Relaxed surfaces of Hf7N8Ti2Ge2 (P-6m2)

Miller indices refer to the conventional cell with roughly a = 3.1 Å, c = 27.3 Å. A slab's termination, or an adsorbate's site, needn't be the most stable one. Unless it was free, the lattice is the bulk crystal's, which may come from another functional.

A (0001) slab (2 Ge, 7 Hf, 8 N and 2 Ti atoms), relaxed in r2SCAN:
19
Lattice="3.1487 0 0 -1.5744 2.7269 0 0 0 39.938" pbc="T T F"
Ge 1.574 0.909 7.293
Ti 0 0 9.485
N 0 1.818 10.625
Hf 1.574 0.909 11.91
N 0 0 13.211
Hf 0 1.818 14.62
N 0 0 16.022
Hf 1.574 0.909 17.28
N 0 1.818 18.557
Hf 0 0 19.969
N 0 1.818 21.381
Hf 1.574 0.909 22.658
N 0 0 23.916
Hf 0 1.818 25.318
N 0 0 26.727
Hf 1.574 0.909 28.027
N 0 1.818 29.313
Ti 0 0 30.453
Ge 1.574 0.909 32.645
